Relaxed structures from a DFT study of O at the Σ5 (210)[001] symmetric tilt grain boundary in fcc Ir

They can include metastable forms and reference structures, such as a clean host or a free molecule. Learned potentials proposed many of the starting structures, and made any amorphous part.

A periodic cell (Ir150O), relaxed in r2SCAN with the first 25 atoms held:
151
Lattice="9.6125 4.2988 0 0 8.5976 0 0 0 26.6006" pbc="T T T"
Ir 0 0.479 1.174
Ir 1.923 4.778 1.174
Ir 5.767 4.778 1.174
Ir 3.845 9.077 1.174
Ir 7.69 9.077 1.174
Ir 0 3.017 1.84
Ir 3.845 3.017 1.84
Ir 1.923 7.316 1.84
Ir 5.767 7.316 1.84
Ir 7.69 11.615 1.84
Ir 0 2.996 24.702
Ir 3.845 2.996 24.702
Ir 1.923 7.295 24.702
Ir 5.767 7.295 24.702
Ir 7.69 11.594 24.702
Ir 0 0.45 25.368
Ir 1.923 4.749 25.368
Ir 5.767 4.749 25.368
Ir 3.845 9.048 25.368
Ir 7.69 9.048 25.368
Ir 1.922 2.208 26.577
Ir 0 6.507 26.577
Ir 3.845 6.507 26.577
Ir 7.69 6.507 26.577
Ir 5.767 10.806 26.577
Ir 1.923 1.302 2.747
Ir 0.001 5.602 2.745
Ir 3.848 5.604 2.741
Ir 7.692 5.601 2.745
Ir 5.77 9.901 2.742
Ir 1.929 3.863 3.633
Ir 5.771 3.863 3.64
Ir 0.003 8.161 3.641
Ir 3.849 8.162 3.64
Ir 7.694 8.16 3.639
Ir 3.85 2.162 4.448
Ir 1.928 6.462 4.445
Ir 5.771 6.462 4.448
Ir 7.693 10.761 4.444
Ir 0.005 2.161 4.451
Ir 0.005 4.741 5.315
Ir 3.851 4.739 5.318
Ir 7.696 4.738 5.325
Ir 1.929 9.037 5.323
Ir 5.775 9.037 5.32
Ir 1.931 3.029 6.207
Ir 5.778 3.027 6.219
Ir 0.006 7.326 6.225
Ir 3.85 7.324 6.221
Ir 7.703 7.32 6.22
Ir 0.013 1.319 7.012
Ir 1.925 5.616 6.993
Ir 5.776 5.621 7.003
Ir 3.849 9.916 6.997
Ir 7.698 9.915 6.998
Ir 0.014 3.904 7.896
Ir 3.855 3.91 7.896
Ir 7.7 3.903 7.912
Ir 1.926 8.197 7.911
Ir 5.781 8.197 7.897
Ir 1.931 2.18 8.775
Ir 0.013 6.48 8.779
Ir 3.85 6.48 8.773
Ir 7.715 6.481 8.783
Ir 5.776 10.774 8.759
Ir 0.017 0.475 9.615
Ir 1.924 4.779 9.573
Ir 5.774 4.776 9.582
Ir 3.863 9.073 9.57
Ir 7.698 9.081 9.58
Ir 3.868 3.078 10.448
Ir 0.011 3.027 10.507
Ir 1.936 7.331 10.499
Ir 5.781 7.342 10.458
Ir 7.695 11.637 10.469
Ir 2.098 1.359 11.312
Ir 0.015 5.593 11.368
Ir 3.866 5.622 11.391
Ir 7.693 5.611 11.392
Ir 5.762 9.927 11.385
Ir 7.645 8.198 12.04
Ir 1.944 3.899 12.061
Ir 5.778 3.864 12.062
Ir 3.889 8.151 12.064
Ir 9.543 12.356 12.107
O 1.079 0.963 13.008
Ir 3.917 2.114 13.298
Ir 1.923 6.364 13.299
Ir 5.767 6.389 13.284
Ir 9.404 6.809 13.268
Ir 7.686 10.7 13.284
Ir 1.921 3.81 14.479
Ir 5.764 3.815 14.478
Ir 3.842 8.095 14.471
Ir 7.619 8.151 14.509
Ir 9.534 12.285 14.543
Ir 7.684 5.566 15.148
Ir 1.959 1.24 15.159
Ir 3.843 5.572 15.156
Ir 9.603 9.82 15.187
Ir 5.74 9.884 15.156
Ir 9.595 7.276 16.037
Ir 3.834 3.007 16.064
Ir 1.918 7.268 16.054
Ir 5.756 7.29 16.073
Ir 7.652 11.579 16.099
Ir 9.602 4.719 16.945
Ir 3.825 9.02 16.949
Ir 1.911 4.717 16.959
Ir 5.75 4.723 16.954
Ir 7.67 9.022 16.965
Ir 1.905 2.119 17.744
Ir 3.831 6.421 17.772
Ir 7.683 6.425 17.761
Ir 5.747 10.721 17.777
Ir 9.603 10.716 17.775
Ir 3.836 3.854 18.64
Ir 7.679 3.854 18.642
Ir 1.911 8.15 18.638
Ir 5.745 8.153 18.634
Ir 9.605 8.152 18.643
Ir 1.91 5.567 19.542
Ir 5.76 5.573 19.538
Ir 9.603 5.57 19.534
Ir 3.827 9.869 19.538
Ir 7.68 9.868 19.543
Ir 1.915 2.979 20.317
Ir 5.759 2.979 20.321
Ir 3.834 7.277 20.319
Ir 7.683 7.278 20.317
Ir 9.604 11.578 20.318
Ir 3.838 4.698 21.221
Ir 7.683 4.699 21.219
Ir 1.913 8.997 21.221
Ir 5.759 8.997 21.219
Ir 9.605 8.997 21.223
Ir 3.84 2.125 22.091
Ir 1.918 6.424 22.095
Ir 5.762 6.425 22.093
Ir 9.607 6.424 22.094
Ir 7.683 10.724 22.097
Ir 1.92 3.827 22.901
Ir 5.764 3.828 22.901
Ir 3.84 8.125 22.9
Ir 7.684 8.126 22.899
Ir 9.607 12.424 22.9
Ir 1.92 1.273 23.793
Ir 3.843 5.572 23.794
Ir 7.688 5.573 23.795
Ir 5.764 9.87 23.795
Ir 9.61 9.869 23.793

A periodic cell (Ir150O), relaxed in r2SCAN with the first 25 atoms held:
151
Lattice="9.6125 4.2988 0 0 8.5976 0 0 0 26.6006" pbc="T T T"
Ir 0 0.479 1.174
Ir 1.923 4.778 1.174
Ir 5.767 4.778 1.174
Ir 3.845 9.077 1.174
Ir 7.69 9.077 1.174
Ir 0 3.017 1.84
Ir 3.845 3.017 1.84
Ir 1.923 7.316 1.84
Ir 5.767 7.316 1.84
Ir 7.69 11.615 1.84
Ir 0 2.996 24.702
Ir 3.845 2.996 24.702
Ir 1.923 7.295 24.702
Ir 5.767 7.295 24.702
Ir 7.69 11.594 24.702
Ir 0 0.45 25.368
Ir 1.923 4.749 25.368
Ir 5.767 4.749 25.368
Ir 3.845 9.048 25.368
Ir 7.69 9.048 25.368
Ir 1.922 2.208 26.577
Ir 0 6.507 26.577
Ir 3.845 6.507 26.577
Ir 7.69 6.507 26.577
Ir 5.767 10.806 26.577
Ir 1.92 1.296 2.743
Ir 3.842 5.593 2.746
Ir 7.688 5.595 2.744
Ir 5.765 9.894 2.746
Ir 9.61 9.893 2.744
Ir 1.917 3.851 3.639
Ir 5.765 3.85 3.638
Ir 3.84 8.15 3.639
Ir 7.685 8.15 3.638
Ir 9.609 12.449 3.638
Ir 3.84 2.148 4.446
Ir 1.916 6.447 4.443
Ir 5.763 6.447 4.445
Ir 9.607 6.447 4.447
Ir 7.685 10.745 4.45
Ir 3.837 4.72 5.316
Ir 7.684 4.72 5.318
Ir 1.916 9.02 5.32
Ir 5.758 9.018 5.319
Ir 9.605 9.018 5.321
Ir 1.916 3 6.221
Ir 5.76 3 6.221
Ir 3.836 7.3 6.22
Ir 7.679 7.298 6.219
Ir 9.604 11.599 6.217
Ir 1.913 5.589 6.996
Ir 5.755 5.588 6.997
Ir 9.606 5.593 7.001
Ir 3.837 9.889 7.004
Ir 7.674 9.888 7
Ir 3.838 3.871 7.897
Ir 7.681 3.872 7.899
Ir 1.912 8.171 7.898
Ir 5.756 8.168 7.903
Ir 9.591 8.171 7.906
Ir 1.917 2.144 8.777
Ir 3.837 6.436 8.765
Ir 7.676 6.439 8.768
Ir 5.75 10.736 8.794
Ir 9.593 10.74 8.763
Ir 1.903 4.741 9.573
Ir 5.757 4.735 9.579
Ir 9.595 4.74 9.583
Ir 3.836 9.036 9.593
Ir 7.672 9.038 9.588
Ir 1.885 7.295 10.44
Ir 3.828 2.992 10.501
Ir 5.764 7.284 10.486
Ir 9.601 7.304 10.464
Ir 7.679 11.62 10.473
Ir 1.915 1.28 11.389
Ir 3.837 5.537 11.355
Ir 7.689 5.585 11.386
Ir 5.806 9.852 11.38
Ir 9.584 9.897 11.383
Ir 1.854 3.865 12.029
Ir 3.764 8.004 11.997
Ir 5.764 3.826 12.059
Ir 7.689 8.111 12.067
Ir 9.608 12.428 12.06
Ir 5.774 6.365 13.25
Ir 7.764 10.713 13.245
Ir 0.003 2.09 13.26
Ir 3.64 2.506 13.259
Ir 1.921 6.401 13.256
O 4.925 9.555 13.53
Ir 3.785 8.043 14.434
Ir 1.883 3.886 14.498
Ir 5.797 3.883 14.478
Ir 0.017 8.148 14.477
Ir 7.737 8.136 14.475
Ir 1.933 1.3 15.146
Ir 0.001 5.615 15.154
Ir 3.865 5.58 15.172
Ir 7.717 5.61 15.151
Ir 5.947 9.944 15.226
Ir 3.861 3.013 16.032
Ir 5.786 7.316 16.042
Ir 0.019 3.03 16.081
Ir 1.933 7.324 16.07
Ir 7.718 11.662 16.091
Ir 3.866 9.056 16.925
Ir 0.012 0.461 16.956
Ir 1.935 4.765 16.958
Ir 5.774 4.763 16.965
Ir 7.712 9.055 16.968
Ir 1.952 2.165 17.756
Ir 0.013 6.457 17.78
Ir 3.861 6.462 17.761
Ir 7.7 6.462 17.767
Ir 5.78 10.76 17.764
Ir 0.017 3.88 18.644
Ir 3.862 3.887 18.644
Ir 7.704 3.893 18.643
Ir 1.936 8.185 18.629
Ir 5.775 8.18 18.63
Ir 0.011 1.303 19.536
Ir 1.933 5.597 19.541
Ir 5.773 5.596 19.546
Ir 3.861 9.897 19.527
Ir 7.696 9.897 19.543
Ir 1.939 3.001 20.318
Ir 5.779 3.008 20.331
Ir 0.014 7.306 20.319
Ir 3.855 7.305 20.314
Ir 7.698 7.303 20.318
Ir 0.009 4.717 21.22
Ir 3.853 4.72 21.224
Ir 7.698 4.718 21.222
Ir 1.931 9.016 21.215
Ir 5.776 9.017 21.217
Ir 0.006 2.142 22.093
Ir 3.851 2.139 22.09
Ir 1.927 6.44 22.096
Ir 5.775 6.44 22.095
Ir 7.698 10.738 22.093
Ir 1.929 3.838 22.9
Ir 5.776 3.84 22.906
Ir 0.005 8.138 22.899
Ir 3.85 8.138 22.898
Ir 7.695 8.138 22.899
Ir 1.925 1.28 23.794
Ir 0.003 5.579 23.797
Ir 3.847 5.579 23.794
Ir 7.693 5.582 23.798
Ir 5.769 9.877 23.793

A periodic cell (Ir150O), relaxed in r2SCAN with the first 25 atoms held:
151
Lattice="9.6125 4.2988 0 0 8.5976 0 0 0 26.6006" pbc="T T T"
Ir 0 0.479 1.174
Ir 1.923 4.778 1.174
Ir 5.767 4.778 1.174
Ir 3.845 9.077 1.174
Ir 7.69 9.077 1.174
Ir 0 3.017 1.84
Ir 3.845 3.017 1.84
Ir 1.923 7.316 1.84
Ir 5.767 7.316 1.84
Ir 7.69 11.615 1.84
Ir 0 2.996 24.702
Ir 3.845 2.996 24.702
Ir 1.923 7.295 24.702
Ir 5.767 7.295 24.702
Ir 7.69 11.594 24.702
Ir 0 0.45 25.368
Ir 1.923 4.749 25.368
Ir 5.767 4.749 25.368
Ir 3.845 9.048 25.368
Ir 7.69 9.048 25.368
Ir 1.922 2.208 26.577
Ir 0 6.507 26.577
Ir 3.845 6.507 26.577
Ir 7.69 6.507 26.577
Ir 5.767 10.806 26.577
Ir 1.917 1.304 2.743
Ir 3.841 5.609 2.733
Ir 7.684 5.607 2.739
Ir 5.762 9.903 2.741
Ir 9.609 9.903 2.743
Ir 1.914 3.863 3.635
Ir 5.758 3.866 3.635
Ir 3.833 8.165 3.639
Ir 7.681 8.167 3.639
Ir 9.6 12.465 3.635
Ir 3.832 2.167 4.44
Ir 1.91 6.467 4.444
Ir 5.754 6.468 4.441
Ir 9.599 6.468 4.446
Ir 7.679 10.765 4.443
Ir 3.831 4.753 5.302
Ir 7.674 4.75 5.313
Ir 1.901 9.045 5.317
Ir 5.75 9.041 5.315
Ir 9.599 9.044 5.314
Ir 1.903 3.038 6.217
Ir 5.742 3.031 6.196
Ir 3.821 7.332 6.216
Ir 7.673 7.339 6.222
Ir 9.59 11.632 6.213
Ir 1.899 5.633 6.992
Ir 5.749 5.636 6.991
Ir 9.587 5.628 6.998
Ir 3.815 9.924 6.993
Ir 7.669 9.927 6.995
Ir 3.819 3.927 7.868
Ir 7.652 3.917 7.887
Ir 1.896 8.208 7.899
Ir 5.741 8.213 7.903
Ir 9.597 8.217 7.911
Ir 5.749 10.78 8.728
Ir 1.886 2.183 8.776
Ir 3.808 6.497 8.778
Ir 7.661 6.501 8.773
Ir 9.571 10.786 8.767
Ir 1.909 4.768 9.571
Ir 5.735 4.827 9.575
Ir 9.56 4.785 9.56
Ir 3.812 9.097 9.593
Ir 7.647 9.099 9.583
Ir 3.932 3.111 10.349
Ir 7.615 11.673 10.436
Ir 1.877 7.315 10.479
Ir 5.725 7.364 10.483
Ir 9.599 7.355 10.51
Ir 1.736 1.155 11.334
Ir 9.461 9.956 11.349
Ir 3.81 5.631 11.406
Ir 7.652 5.638 11.395
Ir 5.741 9.931 11.413
O 2.884 2.623 11.986
Ir 5.748 3.903 12.07
Ir 3.793 8.206 12.076
Ir 7.633 8.166 12.078
Ir 9.504 12.45 12.064
Ir 1.687 4.245 12.212
Ir 5.774 6.375 13.303
Ir 9.575 6.372 13.31
Ir 1.941 6.564 13.343
Ir 7.687 10.671 13.294
Ir 4.031 2.004 13.539
Ir 1.976 3.731 14.528
Ir 5.821 3.778 14.496
Ir 0.023 8.091 14.486
Ir 3.908 8.069 14.504
Ir 7.716 8.088 14.493
Ir 1.942 1.238 15.181
Ir 0.031 5.546 15.155
Ir 3.872 5.536 15.156
Ir 7.713 5.553 15.165
Ir 5.836 9.838 15.22
Ir 0.022 2.971 16.066
Ir 3.907 2.954 16.097
Ir 1.949 7.266 16.055
Ir 5.801 7.266 16.084
Ir 7.729 11.567 16.081
Ir 0.025 0.404 16.962
Ir 1.958 4.702 16.955
Ir 5.795 4.706 16.956
Ir 3.872 8.995 16.972
Ir 7.745 8.992 16.984
Ir 1.953 2.11 17.781
Ir 0.035 6.407 17.771
Ir 3.869 6.409 17.772
Ir 7.722 6.405 17.777
Ir 5.808 10.702 17.793
Ir 7.714 3.839 18.649
Ir 1.946 8.139 18.645
Ir 5.795 8.135 18.65
Ir 0.035 3.836 18.656
Ir 3.872 3.843 18.66
Ir 0.023 1.257 19.544
Ir 1.947 5.555 19.536
Ir 5.788 5.557 19.542
Ir 3.866 9.857 19.545
Ir 7.713 9.857 19.549
Ir 1.944 2.969 20.326
Ir 5.788 2.97 20.332
Ir 0.023 7.267 20.323
Ir 3.865 7.268 20.323
Ir 7.713 7.267 20.326
Ir 0.018 4.691 21.228
Ir 3.86 4.693 21.233
Ir 7.704 4.69 21.225
Ir 1.937 8.99 21.228
Ir 5.783 8.989 21.227
Ir 0.011 2.119 22.097
Ir 3.859 2.119 22.099
Ir 1.934 6.419 22.098
Ir 5.78 6.418 22.097
Ir 7.702 10.717 22.099
Ir 1.934 3.82 22.904
Ir 5.778 3.823 22.906
Ir 0.009 8.12 22.901
Ir 3.856 8.12 22.902
Ir 7.701 8.121 22.904
Ir 1.927 1.269 23.797
Ir 0.005 5.569 23.798
Ir 3.85 5.57 23.797
Ir 7.695 5.57 23.798
Ir 5.774 9.868 23.8

A periodic cell (Ir150O), relaxed in r2SCAN with the first 25 atoms held:
151
Lattice="9.6125 4.2988 0 0 8.5976 0 0 0 26.6006" pbc="T T T"
Ir 0 0.479 1.174
Ir 1.923 4.778 1.174
Ir 5.767 4.778 1.174
Ir 3.845 9.077 1.174
Ir 7.69 9.077 1.174
Ir 0 3.017 1.84
Ir 3.845 3.017 1.84
Ir 1.923 7.316 1.84
Ir 5.767 7.316 1.84
Ir 7.69 11.615 1.84
Ir 0 2.996 24.702
Ir 3.845 2.996 24.702
Ir 1.923 7.295 24.702
Ir 5.767 7.295 24.702
Ir 7.69 11.594 24.702
Ir 0 0.45 25.368
Ir 1.923 4.749 25.368
Ir 5.767 4.749 25.368
Ir 3.845 9.048 25.368
Ir 7.69 9.048 25.368
Ir 1.922 2.208 26.577
Ir 0 6.507 26.577
Ir 3.845 6.507 26.577
Ir 7.69 6.507 26.577
Ir 5.767 10.806 26.577
Ir 1.923 1.3 2.743
Ir 0 5.598 2.741
Ir 3.845 5.599 2.742
Ir 7.69 5.599 2.741
Ir 5.768 9.898 2.742
Ir 1.923 3.856 3.636
Ir 5.768 3.856 3.637
Ir 0 8.155 3.637
Ir 3.845 8.156 3.636
Ir 7.689 8.155 3.637
Ir 0 2.156 4.444
Ir 3.845 2.154 4.444
Ir 1.923 6.455 4.437
Ir 5.767 6.454 4.442
Ir 7.691 10.752 4.446
Ir 0.001 4.729 5.315
Ir 3.846 4.729 5.317
Ir 7.689 4.729 5.315
Ir 1.923 9.027 5.317
Ir 5.767 9.029 5.317
Ir 1.923 3.011 6.214
Ir 5.77 3.014 6.215
Ir 0.002 7.312 6.214
Ir 3.843 7.315 6.215
Ir 7.689 7.311 6.213
Ir 0.002 1.305 6.994
Ir 1.921 5.605 6.988
Ir 5.765 5.605 6.991
Ir 3.846 9.903 6.998
Ir 7.691 9.902 6.996
Ir 0.001 3.882 7.893
Ir 3.844 3.889 7.887
Ir 7.696 3.89 7.899
Ir 1.923 8.186 7.9
Ir 5.767 8.182 7.897
Ir 1.926 2.162 8.775
Ir 0 6.465 8.764
Ir 3.843 6.464 8.762
Ir 7.683 6.459 8.756
Ir 5.774 10.755 8.766
Ir 1.914 4.769 9.554
Ir 5.766 4.759 9.576
Ir 9.611 4.764 9.579
Ir 3.844 9.06 9.584
Ir 7.696 9.055 9.575
Ir 3.858 3.01 10.438
Ir 1.926 7.314 10.483
Ir 5.779 7.306 10.466
Ir 9.597 7.306 10.467
Ir 7.696 11.623 10.457
Ir 3.867 5.595 11.34
Ir 1.934 1.304 11.377
Ir 7.693 5.599 11.386
Ir 5.802 9.876 11.357
Ir 9.581 9.916 11.382
Ir 1.846 3.919 11.978
Ir 3.859 8.097 12.046
Ir 5.813 3.831 12.055
Ir 7.693 8.136 12.065
Ir 9.61 12.45 12.061
Ir 0.001 2.09 13.271
O 3.239 3.553 13.269
Ir 1.914 6.429 13.269
Ir 5.757 6.351 13.272
Ir 4.07 10.414 13.277
Ir 7.712 10.687 13.271
Ir 5.814 3.811 14.484
Ir 3.857 8.082 14.492
Ir 7.693 8.119 14.474
Ir 9.609 12.434 14.478
Ir 1.842 3.905 14.56
Ir 1.932 1.291 15.164
Ir 3.867 5.581 15.201
Ir 7.693 5.586 15.157
Ir 5.805 9.861 15.186
Ir 9.582 9.904 15.159
Ir 3.857 2.993 16.099
Ir 1.926 7.3 16.057
Ir 5.778 7.292 16.073
Ir 9.597 7.292 16.073
Ir 7.697 11.608 16.083
Ir 5.765 4.741 16.96
Ir 9.611 4.746 16.959
Ir 1.914 4.751 16.985
Ir 3.844 9.042 16.954
Ir 7.696 9.037 16.964
Ir 1.926 2.143 17.765
Ir -0.001 6.447 17.777
Ir 3.843 6.445 17.778
Ir 7.682 6.44 17.784
Ir 5.774 10.737 17.775
Ir 0.001 3.863 18.648
Ir 7.696 3.872 18.641
Ir 1.923 8.168 18.64
Ir 5.767 8.164 18.643
Ir 3.844 3.87 18.653
Ir 0.001 1.285 19.544
Ir 5.764 5.584 19.547
Ir 3.845 9.882 19.541
Ir 7.69 9.882 19.542
Ir 1.921 5.584 19.551
Ir 1.924 2.99 20.325
Ir 5.77 2.993 20.324
Ir 0.003 7.29 20.325
Ir 3.843 7.293 20.324
Ir 7.69 7.29 20.326
Ir 0.001 4.707 21.226
Ir 3.845 4.707 21.223
Ir 7.689 4.707 21.224
Ir 1.923 9.005 21.223
Ir 5.767 9.007 21.223
Ir 0 2.133 22.096
Ir 3.845 2.131 22.096
Ir 1.923 6.433 22.103
Ir 5.767 6.431 22.098
Ir 7.691 10.73 22.094
Ir 1.923 3.831 22.903
Ir 5.768 3.832 22.902
Ir 0 8.132 22.902
Ir 3.845 8.132 22.903
Ir 7.689 8.131 22.903
Ir 1.923 1.276 23.796
Ir 0 5.575 23.798
Ir 3.845 5.576 23.797
Ir 7.69 5.576 23.797
Ir 5.768 9.875 23.796

A periodic cell (Ir150O), relaxed in r2SCAN with the first 25 atoms held:
151
Lattice="9.6125 4.2988 0 0 8.5976 0 0 0 26.6006" pbc="T T T"
Ir 0 0.479 1.174
Ir 1.923 4.778 1.174
Ir 5.767 4.778 1.174
Ir 3.845 9.077 1.174
Ir 7.69 9.077 1.174
Ir 0 3.017 1.84
Ir 3.845 3.017 1.84
Ir 1.923 7.316 1.84
Ir 5.767 7.316 1.84
Ir 7.69 11.615 1.84
Ir 0 2.996 24.702
Ir 3.845 2.996 24.702
Ir 1.923 7.295 24.702
Ir 5.767 7.295 24.702
Ir 7.69 11.594 24.702
Ir 0 0.45 25.368
Ir 1.923 4.749 25.368
Ir 5.767 4.749 25.368
Ir 3.845 9.048 25.368
Ir 7.69 9.048 25.368
Ir 1.922 2.208 26.577
Ir 0 6.507 26.577
Ir 3.845 6.507 26.577
Ir 7.69 6.507 26.577
Ir 5.767 10.806 26.577
Ir 1.927 1.292 2.742
Ir 0.006 5.592 2.742
Ir 3.85 5.593 2.742
Ir 7.695 5.593 2.741
Ir 5.774 9.891 2.739
Ir 1.934 3.845 3.634
Ir 5.779 3.847 3.633
Ir 0.009 8.144 3.637
Ir 3.856 8.145 3.637
Ir 7.702 8.145 3.635
Ir 0.012 2.141 4.444
Ir 3.859 2.142 4.441
Ir 1.935 6.442 4.442
Ir 5.781 6.441 4.444
Ir 7.702 10.739 4.442
Ir 0.019 4.713 5.312
Ir 3.861 4.715 5.307
Ir 7.705 4.712 5.315
Ir 1.938 9.012 5.311
Ir 5.783 9.011 5.313
Ir 1.944 2.99 6.213
Ir 5.788 2.992 6.207
Ir 0.024 7.289 6.215
Ir 3.865 7.29 6.215
Ir 7.713 7.289 6.213
Ir 0.025 1.277 6.995
Ir 1.948 5.575 7.003
Ir 5.789 5.577 6.997
Ir 3.868 9.877 6.994
Ir 7.715 9.877 6.99
Ir 0.037 3.855 7.884
Ir 3.873 3.862 7.88
Ir 7.716 3.857 7.892
Ir 1.947 8.158 7.895
Ir 5.796 8.153 7.89
Ir 5.809 10.72 8.747
Ir 1.954 2.129 8.76
Ir 0.036 6.426 8.767
Ir 3.871 6.428 8.767
Ir 7.724 6.423 8.763
Ir 0.027 0.423 9.578
Ir 1.959 4.72 9.583
Ir 5.797 4.724 9.581
Ir 3.872 9.013 9.567
Ir 7.746 9.01 9.553
Ir 3.909 2.969 10.442
Ir 0.023 2.987 10.473
Ir 1.95 7.281 10.485
Ir 5.803 7.282 10.454
Ir 7.731 11.583 10.458
Ir 5.838 9.852 11.321
Ir 1.943 1.253 11.36
Ir 3.875 5.55 11.381
Ir 0.028 5.561 11.383
Ir 7.714 5.568 11.378
Ir 1.978 3.748 12.01
Ir 5.824 3.795 12.041
Ir 3.909 8.083 12.035
Ir 7.718 8.106 12.045
Ir 0.026 8.106 12.054
Ir 4.033 2.019 13
Ir 5.772 6.376 13.24
Ir 9.574 6.38 13.233
Ir 1.946 6.556 13.18
Ir 7.684 10.673 13.255
Ir 1.685 4.24 14.33
Ir 5.747 3.89 14.469
Ir 3.794 8.194 14.462
Ir 7.634 8.152 14.463
Ir 9.507 12.437 14.475
O 2.879 2.615 14.554
Ir 3.809 5.622 15.135
Ir 7.653 5.626 15.147
Ir 5.74 9.92 15.129
Ir 1.737 1.143 15.208
Ir 9.461 9.946 15.195
Ir 9.6 7.342 16.03
Ir 1.878 7.303 16.064
Ir 5.724 7.352 16.057
Ir 7.615 11.661 16.102
Ir 3.929 3.098 16.191
Ir 3.812 9.082 16.946
Ir 1.909 4.753 16.969
Ir 5.734 4.813 16.963
Ir 9.56 4.769 16.979
Ir 7.648 9.085 16.955
Ir 1.886 2.167 17.766
Ir 3.808 6.48 17.763
Ir 7.661 6.486 17.767
Ir 5.749 10.764 17.811
Ir 9.569 10.771 17.775
Ir 1.896 8.191 18.643
Ir 5.741 8.197 18.638
Ir 9.597 8.2 18.63
Ir 3.819 3.91 18.673
Ir 7.652 3.901 18.654
Ir 1.899 5.615 19.548
Ir 5.749 5.619 19.548
Ir 9.586 5.611 19.541
Ir 3.815 9.906 19.546
Ir 7.667 9.909 19.545
Ir 1.903 3.019 20.323
Ir 5.743 3.012 20.343
Ir 3.821 7.312 20.323
Ir 7.673 7.32 20.317
Ir 9.591 11.613 20.327
Ir 3.831 4.733 21.238
Ir 7.674 4.73 21.227
Ir 1.901 9.025 21.223
Ir 5.75 9.021 21.225
Ir 9.599 9.024 21.226
Ir 3.832 2.146 22.101
Ir 1.91 6.446 22.097
Ir 5.755 6.447 22.1
Ir 9.599 6.447 22.095
Ir 7.679 10.744 22.098
Ir 1.914 3.84 22.904
Ir 5.758 3.843 22.904
Ir 3.833 8.142 22.901
Ir 7.681 8.143 22.9
Ir 9.6 12.442 22.904
Ir 1.917 1.282 23.797
Ir 3.841 5.588 23.806
Ir 7.684 5.585 23.8
Ir 5.762 9.88 23.798
Ir 9.608 9.881 23.797
